Relaxed structures: F-43m GaSb(110) on P42/mnm TiO2(110)

3 cells of GaSb(110) on 4 of TiO2(110), with [001] along [001]; the film is strained by +0.1% and −3.2% in the plane and +1.3% along its normal. The learned potential PET-MAD placed the film on the substrate, for up to three pairs of terminations. DFT then relaxed up to 6 Å on each side of the interface, with the rest of the substrate held and the rest of the film rigid, and the same atoms of each slab alone.

The interface (33 Ga, 96 O, 33 Sb and 48 Ti atoms), relaxed in r2SCAN+rVV10:
210
Lattice="5.9148 0 0 0 12.9754 0 0 0 56" pbc="T T F"
O 0.01 6.484 6.556
O 2.968 6.484 6.556
O 0.01 12.972 6.556
O 2.968 12.972 6.556
Ti 1.497 0.003 7.618
Ti 4.454 0.003 7.618
Ti 1.497 6.491 7.618
Ti 4.454 6.491 7.618
O 1.484 2.026 7.684
O 4.441 2.026 7.684
O 1.485 4.46 7.69
O 4.442 4.46 7.69
O 1.484 8.514 7.684
O 4.441 8.514 7.684
O 1.485 10.948 7.69
O 4.442 10.948 7.69
Ti 0.004 3.245 8.011
Ti 2.961 3.245 8.011
Ti 0.004 9.732 8.011
Ti 2.961 9.732 8.011
O 0 0.003 9.094
O 2.958 0.003 9.094
O 0 6.491 9.094
O 2.958 6.491 9.094
O 0 3.242 9.809
O 2.957 3.242 9.809
O 0 9.73 9.809
O 2.957 9.73 9.809
Ti 0.012 -0.001 10.946
Ti 2.969 -0.001 10.946
Ti 0.012 6.487 10.946
Ti 2.969 6.487 10.946
O 1.478 1.298 11.055
O 4.436 1.298 11.055
O 1.478 5.187 11.055
O 4.435 5.187 11.055
O 1.478 7.786 11.055
O 4.436 7.786 11.055
O 1.478 11.675 11.055
O 4.435 11.675 11.055
Ti 1.478 3.243 11.167
Ti 4.436 3.243 11.167
Ti 1.478 9.731 11.167
Ti 4.436 9.731 11.167
O 0 3.244 12.343
O 2.957 3.244 12.343
O 0 9.732 12.343
O 2.957 9.732 12.343
O 0 0 13.047
O 2.957 0 13.047
O 0 6.488 13.047
O 2.957 6.488 13.047
Ti 1.479 0 14.317
Ti 4.436 0 14.317
O 1.479 1.974 14.317
O 4.436 1.974 14.317
Ti 0 3.244 14.317
Ti 2.957 3.244 14.317
O 1.479 4.514 14.317
O 4.436 4.514 14.317
Ti 1.479 6.488 14.317
Ti 4.436 6.488 14.317
O 1.479 8.462 14.317
O 4.436 8.462 14.317
Ti 0 9.732 14.317
Ti 2.957 9.732 14.317
O 1.479 11.001 14.317
O 4.436 11.001 14.317
O 0 0 15.586
O 2.957 0 15.586
O 0 6.488 15.586
O 2.957 6.488 15.586
O 0 3.244 16.291
O 2.957 3.244 16.291
O 0 9.732 16.291
O 2.957 9.732 16.291
Ti 0 0 17.561
Ti 2.957 0 17.561
O 1.479 1.27 17.561
O 4.436 1.27 17.561
Ti 1.479 3.244 17.561
Ti 4.436 3.244 17.561
O 1.479 5.218 17.561
O 4.436 5.218 17.561
Ti 0 6.488 17.561
Ti 2.957 6.488 17.561
O 1.479 7.758 17.561
O 4.436 7.758 17.561
Ti 1.479 9.732 17.561
Ti 4.436 9.732 17.561
O 1.479 11.705 17.561
O 4.436 11.705 17.561
O 0 3.244 18.83
O 2.957 3.244 18.83
O 0 9.732 18.83
O 2.957 9.732 18.83
O 0 0 19.534
O 2.957 0 19.534
O 0 6.488 19.534
O 2.957 6.488 19.534
Ti 1.473 0.001 20.738
Ti 4.442 0.001 20.739
Ti 1.474 6.493 20.738
Ti 4.442 6.492 20.739
O 1.475 1.966 20.831
O 4.43 1.964 20.842
Ti 2.952 3.245 20.786
O 1.475 4.522 20.831
O 4.43 4.523 20.842
O 1.482 8.443 20.809
O 4.44 8.442 20.827
Ti 0.011 9.733 20.785
Ti 2.957 9.735 20.846
O 1.482 11.02 20.809
O 4.44 11.021 20.826
Ti 0.004 3.246 20.868
O 0.008 0.015 22.118
O 2.951 0.029 22.088
O 0.008 6.473 22.118
O 2.951 6.458 22.088
O 0.05 9.731 22.763
O 2.951 9.731 22.801
O 2.922 3.244 22.862
O 5.906 3.244 22.878
Ti 0.017 0.009 23.942
Ti 0.017 6.478 23.942
Ti 2.963 6.495 23.875
Ti 4.536 9.731 23.939
Ti 2.963 12.966 23.875
Ti 4.393 3.244 24.011
O 4.417 7.742 24.11
O 4.418 11.72 24.11
O 4.436 1.233 24.249
O 4.436 5.254 24.249
O 1.517 7.726 24.184
Ti 1.534 9.731 24.248
O 1.517 11.736 24.184
O 1.48 1.234 24.279
Ti 1.538 3.243 24.337
O 1.48 5.253 24.279
O 0.004 9.731 25.247
O 2.982 3.243 25.381
O 3.015 9.731 25.42
O 5.859 3.243 25.523
Sb 5.394 7.544 27.012
Sb 5.394 11.916 27.013
Ga 3.835 9.73 27.126
Sb 5.039 3.242 27.352
Ga 3.93 0.897 27.722
Ga 3.93 5.587 27.722
Sb 2.2 9.73 29.298
Ga 0.791 3.242 29.432
Ga 0.602 7.614 29.398
Ga 0.602 11.845 29.398
Sb 2.14 1.02 29.567
Sb 2.14 5.463 29.566
Sb 5.157 3.241 31.603
Sb 5.133 7.611 31.639
Ga 3.567 9.729 31.578
Sb 5.133 11.848 31.639
Ga 3.695 1.061 31.692
Ga 3.695 5.422 31.692
Sb 2.177 1.078 33.829
Ga 0.688 3.242 33.829
Sb 2.177 5.403 33.829
Ga 0.688 7.567 33.829
Sb 2.177 9.729 33.829
Ga 0.688 11.892 33.829
Ga 3.646 1.079 36.018
Sb 5.135 3.241 36.018
Ga 3.646 5.404 36.018
Sb 5.135 7.566 36.018
Ga 3.646 9.73 36.018
Sb 5.135 11.891 36.018
Sb 2.177 1.078 38.207
Ga 0.688 3.242 38.207
Sb 2.177 5.403 38.207
Ga 0.688 7.567 38.207
Sb 2.177 9.729 38.207
Ga 0.688 11.892 38.207
Ga 3.646 1.079 40.396
Sb 5.135 3.241 40.396
Ga 3.646 5.404 40.396
Sb 5.135 7.566 40.396
Ga 3.646 9.73 40.396
Sb 5.135 11.891 40.396
Sb 2.177 1.078 42.585
Ga 0.688 3.242 42.585
Sb 2.177 5.403 42.585
Ga 0.688 7.567 42.585
Sb 2.177 9.729 42.585
Ga 0.688 11.892 42.585
Ga 3.661 1.085 44.754
Sb 5.158 3.247 44.796
Ga 3.661 5.41 44.754
Sb 5.158 7.572 44.796
Ga 3.661 9.735 44.754
Sb 5.158 11.897 44.796
Sb 2.166 1.092 46.92
Sb 2.166 5.417 46.92
Sb 2.166 9.742 46.92
Ga 0.658 3.255 47.063
Ga 0.658 7.581 47.063
Ga 0.658 11.906 47.063
Ga 4.104 1.085 48.665
Ga 4.104 5.41 48.665
Ga 4.104 9.735 48.665
Sb 5.367 3.247 49.441
Sb 5.367 7.572 49.441
Sb 5.367 11.897 49.441

The strained slab of F-43m GaSb(110) alone (33 Ga and 33 Sb atoms), relaxed in r2SCAN+rVV10:
66
Lattice="5.9148 0 0 0 12.9754 0 0 0 35.84" pbc="T T F"
Sb 5.398 3.232 6.679
Sb 5.4 7.557 6.678
Sb 5.398 11.882 6.679
Ga 4.128 1.069 7.452
Ga 4.128 5.395 7.452
Ga 4.128 9.719 7.452
Ga 0.678 3.234 9.067
Ga 0.679 7.559 9.067
Ga 0.679 11.884 9.067
Sb 2.192 1.072 9.203
Sb 2.193 5.397 9.202
Sb 2.193 9.722 9.202
Sb 5.182 3.231 11.326
Sb 5.182 7.557 11.325
Sb 5.182 11.882 11.325
Ga 3.685 1.069 11.38
Ga 3.686 5.394 11.38
Ga 3.686 9.719 11.38
Sb 2.201 1.065 13.543
Ga 0.712 3.228 13.543
Sb 2.201 5.39 13.543
Ga 0.712 7.553 13.543
Sb 2.201 9.715 13.543
Ga 0.712 11.878 13.543
Ga 3.67 1.066 15.732
Sb 5.158 3.227 15.732
Ga 3.67 5.391 15.732
Sb 5.158 7.552 15.732
Ga 3.67 9.716 15.732
Sb 5.158 11.877 15.732
Sb 2.201 1.065 17.921
Ga 0.712 3.228 17.921
Sb 2.201 5.39 17.921
Ga 0.712 7.553 17.921
Sb 2.201 9.715 17.921
Ga 0.712 11.878 17.921
Ga 3.67 1.066 20.11
Sb 5.158 3.227 20.11
Ga 3.67 5.391 20.11
Sb 5.158 7.552 20.11
Ga 3.67 9.716 20.11
Sb 5.158 11.877 20.11
Sb 2.201 1.065 22.299
Ga 0.712 3.228 22.299
Sb 2.201 5.39 22.299
Ga 0.712 7.553 22.299
Sb 2.201 9.715 22.299
Ga 0.712 11.878 22.299
Ga 3.685 1.071 24.468
Sb 5.182 3.233 24.51
Ga 3.685 5.396 24.468
Sb 5.182 7.559 24.51
Ga 3.685 9.721 24.468
Sb 5.182 11.884 24.51
Sb 2.19 1.078 26.634
Sb 2.19 5.403 26.634
Sb 2.19 9.728 26.634
Ga 0.682 3.242 26.777
Ga 0.682 7.567 26.777
Ga 0.682 11.892 26.777
Ga 4.128 1.071 28.379
Ga 4.128 5.396 28.379
Ga 4.128 9.721 28.379
Sb 5.391 3.233 29.155
Sb 5.391 7.558 29.155
Sb 5.391 11.884 29.155
